Relaxed surfaces of CNHf2 (I41/amd)

Miller indices refer to the conventional cell with roughly a = 4.6 Å, c = 9.2 Å. A slab's termination, or an adsorbate's site, needn't be the most stable one. Unless it was free, the lattice is the bulk crystal's, which may come from another functional.

A (100) slab (8 C, 16 Hf and 8 N atoms), relaxed in r2SCAN:
32
Lattice="4.5772 0 0 0 9.2012 0 0 0 21.8658" pbc="T T F"
C 2.289 2.313 7.464
N 0 4.617 7.527
N 2.289 6.884 7.527
C 0 9.189 7.464
Hf 2.289 0.008 7.591
Hf 0 2.293 7.591
Hf 2.289 4.587 7.612
Hf 0 6.915 7.612
N 2.289 0.008 9.713
N 0 2.292 9.713
C 2.289 4.595 9.747
C 0 6.907 9.747
Hf 2.289 2.322 9.821
Hf 0 4.624 9.844
Hf 2.289 6.877 9.844
Hf 0 9.179 9.821
Hf 2.289 0.024 12.022
Hf 0 2.277 12.022
Hf 2.289 4.579 12.045
Hf 0 6.923 12.045
C 2.289 2.306 12.119
C 0 9.196 12.119
N 0 4.609 12.153
N 2.289 6.893 12.153
N 2.289 0.017 14.339
N 0 2.284 14.339
Hf 2.289 2.314 14.254
Hf 0 4.608 14.275
Hf 2.289 6.893 14.275
Hf 0 9.187 14.254
C 2.289 4.588 14.402
C 0 6.914 14.402

A (100) slab with H added as an adsorbate (16 C, 1 H, 32 Hf and 16 N atoms), relaxed in r2SCAN with the first 32 atoms held:
65
Lattice="9.1543 0 0 0 9.2012 0 0 0 21.8658" pbc="T T F"
C 2.289 2.313 6.214
C 6.866 2.313 6.214
C 0 9.189 6.214
C 4.577 9.189 6.214
Hf 2.289 0.008 6.341
Hf 6.866 0.008 6.341
Hf 0 2.293 6.341
Hf 4.577 2.293 6.341
N 0 4.617 6.277
N 4.577 4.617 6.277
N 2.289 6.884 6.277
N 6.866 6.884 6.277
Hf 2.289 4.587 6.362
Hf 6.866 4.587 6.362
Hf 0 6.915 6.362
Hf 4.577 6.915 6.362
N 2.289 0.008 8.463
N 6.866 0.008 8.463
N 0 2.292 8.463
N 4.577 2.292 8.463
C 2.289 4.595 8.497
C 6.866 4.595 8.497
C 0 6.907 8.497
C 4.577 6.907 8.497
Hf 2.289 2.322 8.571
Hf 6.866 2.322 8.571
Hf 0 4.624 8.594
Hf 4.577 4.624 8.594
Hf 2.289 6.877 8.594
Hf 6.866 6.877 8.594
Hf 0 9.179 8.571
Hf 4.577 9.179 8.571
Hf 6.866 0.028 10.788
Hf 2.289 0.053 10.802
Hf 0.022 2.281 10.799
Hf 4.555 2.281 10.799
Hf 2.289 4.549 10.816
Hf 6.866 4.578 10.808
Hf 0.006 6.922 10.807
Hf 4.571 6.922 10.807
C 2.289 2.304 10.866
C 6.866 2.309 10.861
N 0.001 4.61 10.901
N 4.576 4.61 10.901
N 2.289 6.891 10.891
N 6.866 6.893 10.898
C 0.001 9.195 10.868
C 4.577 9.195 10.868
Hf 6.866 2.315 13.004
Hf 0.002 4.609 13.033
Hf 4.576 4.609 13.033
Hf 2.289 6.895 13.016
Hf 6.866 6.898 13.026
Hf 0.009 9.192 13.018
N 2.289 9.182 13.043
Hf 4.568 9.192 13.018
N 6.866 0.02 13.087
N 4.595 2.29 13.076
N 9.137 2.29 13.076
C 2.289 4.603 13.14
C 6.866 4.592 13.141
C -0.001 6.917 13.142
C 4.578 6.917 13.142
Hf 2.289 2.319 13.209
H 2.289 2.053 15.103

A (100) slab with H added as an adsorbate (16 C, 1 H, 32 Hf and 16 N atoms), relaxed in r2SCAN with the first 32 atoms held:
65
Lattice="9.1543 0 0 0 9.2012 0 0 0 21.8658" pbc="T T F"
C 2.289 2.313 6.214
C 6.866 2.313 6.214
C 0 9.189 6.214
C 4.577 9.189 6.214
Hf 2.289 0.008 6.341
Hf 6.866 0.008 6.341
Hf 0 2.293 6.341
Hf 4.577 2.293 6.341
N 0 4.617 6.277
N 4.577 4.617 6.277
N 2.289 6.884 6.277
N 6.866 6.884 6.277
Hf 2.289 4.587 6.362
Hf 6.866 4.587 6.362
Hf 0 6.915 6.362
Hf 4.577 6.915 6.362
N 2.289 0.008 8.463
N 6.866 0.008 8.463
N 0 2.292 8.463
N 4.577 2.292 8.463
C 2.289 4.595 8.497
C 6.866 4.595 8.497
C 0 6.907 8.497
C 4.577 6.907 8.497
Hf 2.289 2.322 8.571
Hf 6.866 2.322 8.571
Hf 0 4.624 8.594
Hf 4.577 4.624 8.594
Hf 2.289 6.877 8.594
Hf 6.866 6.877 8.594
Hf 0 9.179 8.571
Hf 4.577 9.179 8.571
Hf 2.29 0.025 10.802
Hf 6.886 0.026 10.788
Hf 4.557 2.274 10.788
Hf 9.153 2.275 10.802
Hf 2.283 4.556 10.811
Hf 6.859 4.587 10.804
Hf 0.006 6.945 10.811
Hf 4.584 6.914 10.804
C 0.007 0 10.897
C 2.282 2.3 10.897
C 6.855 2.314 10.854
N 4.569 4.602 10.902
N 9.147 4.62 10.889
N 2.296 6.882 10.889
N 6.873 6.899 10.902
C 4.588 9.188 10.854
Hf 6.861 2.322 12.993
N 9.078 2.369 12.972
Hf 4.566 4.591 13.033
Hf 9.141 4.619 13.014
Hf 2.302 6.883 13.014
Hf 6.877 6.91 13.033
N 2.365 9.133 12.972
Hf 4.582 9.18 12.993
Hf 0.059 0.028 13.128
N 6.886 0.03 13.105
Hf 2.229 2.272 13.128
N 4.557 2.27 13.105
C 6.855 4.598 13.14
C 4.588 6.903 13.14
C 2.276 4.564 13.162
C 0.013 6.938 13.162
H 1.144 1.15 14.658

A (100) slab with S added as an adsorbate (16 C, 32 Hf, 16 N and 1 S atoms), relaxed in r2SCAN with the first 32 atoms held:
65
Lattice="9.1543 0 0 0 9.2012 0 0 0 21.8658" pbc="T T F"
C 2.289 2.313 6.214
C 6.866 2.313 6.214
C 0 9.189 6.214
C 4.577 9.189 6.214
Hf 2.289 0.008 6.341
Hf 6.866 0.008 6.341
Hf 0 2.293 6.341
Hf 4.577 2.293 6.341
N 0 4.617 6.277
N 4.577 4.617 6.277
N 2.289 6.884 6.277
N 6.866 6.884 6.277
Hf 2.289 4.587 6.362
Hf 6.866 4.587 6.362
Hf 0 6.915 6.362
Hf 4.577 6.915 6.362
N 2.289 0.008 8.463
N 6.866 0.008 8.463
N 0 2.292 8.463
N 4.577 2.292 8.463
C 2.289 4.595 8.497
C 6.866 4.595 8.497
C 0 6.907 8.497
C 4.577 6.907 8.497
Hf 2.289 2.322 8.571
Hf 6.866 2.322 8.571
Hf 0 4.624 8.594
Hf 4.577 4.624 8.594
Hf 2.289 6.877 8.594
Hf 6.866 6.877 8.594
Hf 0 9.179 8.571
Hf 4.577 9.179 8.571
Hf 2.294 0.027 10.784
Hf 6.86 0.026 10.785
Hf 0 2.274 10.754
Hf 4.577 2.276 10.775
Hf 2.294 4.581 10.799
Hf 6.861 4.582 10.799
Hf 4.579 6.924 10.794
Hf 9.152 6.947 10.845
C 0 0 10.871
C 2.291 2.31 10.863
C 6.863 2.31 10.862
N 0 4.611 10.905
N 4.577 4.61 10.901
N 2.287 6.892 10.92
N 6.868 6.892 10.92
C 4.577 9.196 10.866
Hf -0.001 0.043 13.046
Hf 2.306 2.313 13.003
Hf 6.848 2.315 13.002
Hf 0.001 4.538 13.007
Hf 4.577 4.604 13.024
C 0.003 6.882 13.018
Hf 4.578 9.19 13.002
N 2.291 0.024 13.075
N 6.859 0.027 13.07
N 0 2.27 13.095
N 4.577 2.28 13.085
Hf 2.323 6.883 13.062
Hf 6.835 6.883 13.073
C 2.288 4.581 13.154
C 6.866 4.581 13.154
C 4.578 6.913 13.155
S 9.105 7.237 14.796

A (100) slab with S added as an adsorbate (16 C, 32 Hf, 16 N and 1 S atoms), relaxed in r2SCAN with the first 32 atoms held:
65
Lattice="9.1543 0 0 0 9.2012 0 0 0 21.8658" pbc="T T F"
C 2.289 2.313 6.214
C 6.866 2.313 6.214
C 0 9.189 6.214
C 4.577 9.189 6.214
Hf 2.289 0.008 6.341
Hf 6.866 0.008 6.341
Hf 0 2.293 6.341
Hf 4.577 2.293 6.341
N 0 4.617 6.277
N 4.577 4.617 6.277
N 2.289 6.884 6.277
N 6.866 6.884 6.277
Hf 2.289 4.587 6.362
Hf 6.866 4.587 6.362
Hf 0 6.915 6.362
Hf 4.577 6.915 6.362
N 2.289 0.008 8.463
N 6.866 0.008 8.463
N 0 2.292 8.463
N 4.577 2.292 8.463
C 2.289 4.595 8.497
C 6.866 4.595 8.497
C 0 6.907 8.497
C 4.577 6.907 8.497
Hf 2.289 2.322 8.571
Hf 6.866 2.322 8.571
Hf 0 4.624 8.594
Hf 4.577 4.624 8.594
Hf 2.289 6.877 8.594
Hf 6.866 6.877 8.594
Hf 0 9.179 8.571
Hf 4.577 9.179 8.571
Hf 2.298 0.035 10.818
Hf 6.842 0.026 10.795
Hf 0.024 2.275 10.795
Hf 4.568 2.265 10.818
Hf 2.296 4.546 10.819
Hf 6.87 4.586 10.806
Hf 9.151 6.916 10.806
Hf 4.57 6.955 10.819
C 4.573 0 10.896
C 2.293 2.3 10.896
C 6.878 2.314 10.852
N 0.008 4.602 10.896
N 4.585 4.622 10.885
N 2.281 6.88 10.885
N 6.858 6.9 10.896
C 9.142 9.188 10.852
N 4.678 2.395 12.939
N 2.188 9.106 12.939
Hf 6.862 2.321 13.001
Hf 0.01 4.593 13.034
Hf 4.589 4.611 13.022
Hf 2.277 6.89 13.021
Hf 6.856 6.909 13.034
Hf 0.005 9.18 13.001
N 6.845 0.024 13.102
N 0.021 2.277 13.102
C 6.877 4.601 13.13
C 9.143 6.901 13.13
Hf 4.53 0.025 13.23
Hf 2.335 2.275 13.232
C 2.295 4.573 13.154
C 4.57 6.929 13.154
S 3.432 1.152 15.25

A (100) slab with S added as an adsorbate (16 C, 32 Hf, 16 N and 1 S atoms), relaxed in r2SCAN with the first 32 atoms held:
65
Lattice="9.1543 0 0 0 9.2012 0 0 0 21.8658" pbc="T T F"
C 2.289 2.313 6.214
C 6.866 2.313 6.214
C 0 9.189 6.214
C 4.577 9.189 6.214
Hf 2.289 0.008 6.341
Hf 6.866 0.008 6.341
Hf 0 2.293 6.341
Hf 4.577 2.293 6.341
N 0 4.617 6.277
N 4.577 4.617 6.277
N 2.289 6.884 6.277
N 6.866 6.884 6.277
Hf 2.289 4.587 6.362
Hf 6.866 4.587 6.362
Hf 0 6.915 6.362
Hf 4.577 6.915 6.362
N 2.289 0.008 8.463
N 6.866 0.008 8.463
N 0 2.292 8.463
N 4.577 2.292 8.463
C 2.289 4.595 8.497
C 6.866 4.595 8.497
C 0 6.907 8.497
C 4.577 6.907 8.497
Hf 2.289 2.322 8.571
Hf 6.866 2.322 8.571
Hf 0 4.624 8.594
Hf 4.577 4.624 8.594
Hf 2.289 6.877 8.594
Hf 6.866 6.877 8.594
Hf 0 9.179 8.571
Hf 4.577 9.179 8.571
Hf 2.289 0.047 10.807
Hf 6.866 0.027 10.794
Hf 0.025 2.279 10.813
Hf 4.552 2.279 10.813
Hf 2.289 4.535 10.829
Hf 6.866 4.576 10.813
Hf 0.008 6.925 10.811
Hf 4.569 6.925 10.811
C 2.289 2.3 10.852
C 6.866 2.308 10.858
N 0.002 4.606 10.901
N 4.575 4.606 10.901
N 2.289 6.883 10.884
N 6.866 6.894 10.897
C 0 9.195 10.878
C 4.577 9.195 10.878
N 4.611 2.3 13.044
Hf 6.866 2.309 13.009
N 9.12 2.3 13.044
Hf 0.005 4.601 13.04
Hf 4.572 4.601 13.04
Hf 2.289 6.886 13.023
Hf 6.866 6.903 13.034
N 2.289 9.138 12.974
Hf 0.029 9.198 13.05
Hf 4.548 9.198 13.05
N 6.866 0.02 13.094
C 2.289 4.61 13.135
C 6.866 4.595 13.134
C 4.578 6.915 13.137
C 9.153 6.915 13.137
Hf 2.289 2.28 13.371
S 2.289 1.676 15.607

A (001) slab (4 C, 8 Hf and 4 N atoms), relaxed in r2SCAN:
16
Lattice="4.5772 0 0 0 4.5772 0 0 0 21.959" pbc="T T F"
C 2.289 2.289 7.481
N 0 0 7.579
Hf 2.289 0 7.632
Hf 0 2.289 7.646
C 2.289 0 9.778
N 0 2.289 9.765
Hf 0 0 9.882
Hf 2.289 2.289 9.876
Hf 2.289 0 12.077
Hf 0 2.289 12.083
C 0 0 12.181
N 2.289 2.289 12.194
Hf 0 0 14.327
Hf 2.289 2.289 14.313
N 2.289 0 14.38
C 0 2.289 14.478

A (001) slab with H added as an adsorbate (8 C, 1 H, 16 Hf and 8 N atoms), relaxed in r2SCAN with the first 16 atoms held:
33
Lattice="4.5772 4.5772 0 -4.5772 4.5772 0 0 0 21.959" pbc="T T F"
C -2.289 2.289 6.231
C 2.289 2.289 6.231
N 0 0 6.329
N 0 4.577 6.329
Hf 0 2.289 6.396
Hf -2.289 4.577 6.382
Hf 2.289 4.577 6.382
Hf 0 6.866 6.396
N 0 2.289 8.515
C -2.289 4.577 8.528
C 2.289 4.577 8.528
N 0 6.866 8.515
Hf 0 0 8.632
Hf -2.289 2.289 8.626
Hf 2.289 2.289 8.626
Hf 0 4.577 8.632
Hf -2.289 4.601 10.846
Hf 2.289 4.553 10.846
C 0 0 10.936
N -2.289 2.289 10.935
Hf 0.038 2.289 10.872
N 2.289 2.289 10.908
C 0 4.577 10.936
Hf -0.038 6.866 10.872
Hf 0 0 13.095
Hf -2.289 2.289 13.06
N -2.289 4.568 13.137
Hf 0 4.577 13.095
N 2.289 4.586 13.137
C -0.017 2.289 13.18
C 0.017 6.866 13.18
Hf 2.289 2.289 13.366
H 2.289 2.289 15.235

A (001) slab with H added as an adsorbate (8 C, 1 H, 16 Hf and 8 N atoms), relaxed in r2SCAN with the first 16 atoms held:
33
Lattice="4.5772 4.5772 0 -4.5772 4.5772 0 0 0 21.959" pbc="T T F"
C -2.289 2.289 6.231
C 2.289 2.289 6.231
N 0 0 6.329
N 0 4.577 6.329
Hf 0 2.289 6.396
Hf -2.289 4.577 6.382
Hf 2.289 4.577 6.382
Hf 0 6.866 6.396
N 0 2.289 8.515
C -2.289 4.577 8.528
C 2.289 4.577 8.528
N 0 6.866 8.515
Hf 0 0 8.632
Hf -2.289 2.289 8.626
Hf 2.289 2.289 8.626
Hf 0 4.577 8.632
Hf -0.006 2.282 10.825
Hf -2.285 4.582 10.824
Hf 2.286 4.575 10.825
Hf 0.001 6.865 10.817
C 0 0.003 10.924
N -2.288 2.29 10.926
N 2.285 2.29 10.928
C 0 4.572 10.93
Hf -2.245 6.877 13.038
Hf 2.241 6.877 13.028
N -2.286 4.587 13.13
Hf 0.005 4.617 13.067
N 2.299 4.593 13.127
Hf 0.007 9.119 13.052
C 0.006 6.876 13.252
C 0.02 2.316 13.352
H -0.285 1.928 14.369

A (001) slab with S added as an adsorbate (8 C, 16 Hf, 8 N and 1 S atoms), relaxed in r2SCAN with the first 16 atoms held:
33
Lattice="4.5772 4.5772 0 -4.5772 4.5772 0 0 0 21.959" pbc="T T F"
C -2.289 2.289 6.231
C 2.289 2.289 6.231
N 0 0 6.329
N 0 4.577 6.329
Hf 0 2.289 6.396
Hf -2.289 4.577 6.382
Hf 2.289 4.577 6.382
Hf 0 6.866 6.396
N 0 2.289 8.515
C -2.289 4.577 8.528
C 2.289 4.577 8.528
N 0 6.866 8.515
Hf 0 0 8.632
Hf -2.289 2.289 8.626
Hf 2.289 2.289 8.626
Hf 0 4.577 8.632
Hf 0.005 2.289 10.807
Hf -2.292 4.581 10.829
Hf 2.286 4.573 10.829
C -0.001 0 10.937
C -0.001 4.577 10.937
Hf -0.011 6.866 10.886
N 2.289 2.289 10.956
N 2.287 6.866 10.952
C 0.013 6.866 13.044
Hf -0.001 0.03 13.095
Hf -2.234 2.289 13.068
Hf 2.245 2.289 13.116
Hf -0.001 4.548 13.095
N -2.291 4.568 13.133
N 2.287 4.586 13.133
C 0.006 2.289 13.234
S -0.194 6.866 14.834
